Relaxed crystal structures

Y10Sn3Sb3 (P-62m), relaxed in r2SCAN+rVV10:
{"group": "P-62m", "cell": {"a": 8.932, "c": 6.44}, "sites": [["Y", "3f", 0.2429, 0, 0], ["Y", "3g", 0.756, 0, 0.5], ["Y", "4h", "1/3", "2/3", 0.2507], ["Sn", "3f", 0.6085, 0, 0], ["Sb", "3g", 0.3901, 0, 0.5]]}

YZnSn2 (P4/nmm), relaxed in r2SCAN+rVV10:
{"group": "P4/nmm", "origin": 2, "cell": {"a": 4.317, "c": 9.829}, "sites": [["Y", "2c", 0.25, 0.25, 0.2493], ["Zn", "2a", 0.75, 0.25, 0], ["Sn", "2b", 0.75, 0.25, 0.5], ["Sn", "2c", 0.25, 0.25, 0.8214]]}

Y2Rh3Sn5 (Cmc21), relaxed in r2SCAN+rVV10:
{"group": "Cmc2_1", "cell": {"a": 4.397, "b": 26.27, "c": 7.189}, "sites": [["Y", "4a", 0, 0.0241, 0], ["Y", "4a", 0, 0.3279, 0.0195], ["Rh", "4a", 0, 0.1063, 0.7449], ["Rh", "4a", 0, 0.2774, 0.5275], ["Rh", "4a", 0, 0.4495, 0.7789], ["Sn", "4a", 0, 0.0966, 0.374], ["Sn", "4a", 0, 0.2052, 0.8129], ["Sn", "4a", 0, 0.21, 0.2401], ["Sn", "4a", 0, 0.3801, 0.4934], ["Sn", "4a", 0, 0.4525, 0.1623]]}

YPdSn (Pnma), relaxed in r2SCAN+rVV10:
{"group": "Pnma", "cell": {"a": 7.185, "b": 4.599, "c": 7.91}, "sites": [["Y", "4c", 0.0084, 0.25, 0.2065], ["Pd", "4c", 0.2978, 0.25, 0.9162], ["Sn", "4c", 0.1956, 0.25, 0.5881]]}

Y3Cu4Sn4 (Immm), relaxed in r2SCAN+rVV10:
{"group": "Immm", "cell": {"a": 4.436, "b": 6.899, "c": 14.596}, "sites": [["Y", "2a", 0, 0, 0], ["Y", "4j", 0.5, 0, 0.3684], ["Cu", "8l", 0, 0.3138, 0.3296], ["Sn", "4h", 0, 0.2025, 0.5], ["Sn", "4i", 0, 0, 0.2165]]}

YNiSn (Pnma), relaxed in r2SCAN+rVV10:
{"group": "Pnma", "cell": {"a": 7.106, "b": 4.43, "c": 7.627}, "sites": [["Y", "4c", 0.0131, 0.25, 0.2021], ["Ni", "4c", 0.3011, 0.25, 0.9143], ["Sn", "4c", 0.1894, 0.25, 0.5866]]}

Y2Ni2Sn (Immm), relaxed in r2SCAN+rVV10:
{"group": "Immm", "cell": {"a": 4.26, "b": 5.563, "c": 8.273}, "sites": [["Y", "4i", 0, 0, 0.297], ["Ni", "4g", 0, 0.2873, 0], ["Sn", "2b", 0, 0.5, 0.5]]}

Y2Au2Sn (P42/mnm), relaxed in r2SCAN+rVV10:
{"group": "P4_2/mnm", "cell": {"a": 7.835, "c": 7.493}, "sites": [["Y", "4f", 0.1594, 0.1594, 0], ["Y", "4g", 0.3168, 0.6832, 0], ["Au", "8j", 0.3729, 0.3729, 0.224], ["Sn", "4d", 0, 0.5, 0.25]]}

YCuSb2 (P4/nmm), relaxed in r2SCAN+rVV10:
{"group": "P4/nmm", "origin": 2, "cell": {"a": 4.244, "c": 10.006}, "sites": [["Y", "2c", 0.25, 0.25, 0.2515], ["Cu", "2a", 0.75, 0.25, 0], ["Sb", "2b", 0.75, 0.25, 0.5], ["Sb", "2c", 0.25, 0.25, 0.8419]]}

YAuSn (P63mc), relaxed in r2SCAN+rVV10:
{"group": "P6_3mc", "cell": {"a": 4.652, "c": 7.423}, "sites": [["Y", "2a", 0, 0, 0], ["Au", "2b", "1/3", "2/3", 0.1735], ["Sn", "2b", "1/3", "2/3", 0.7757]]}
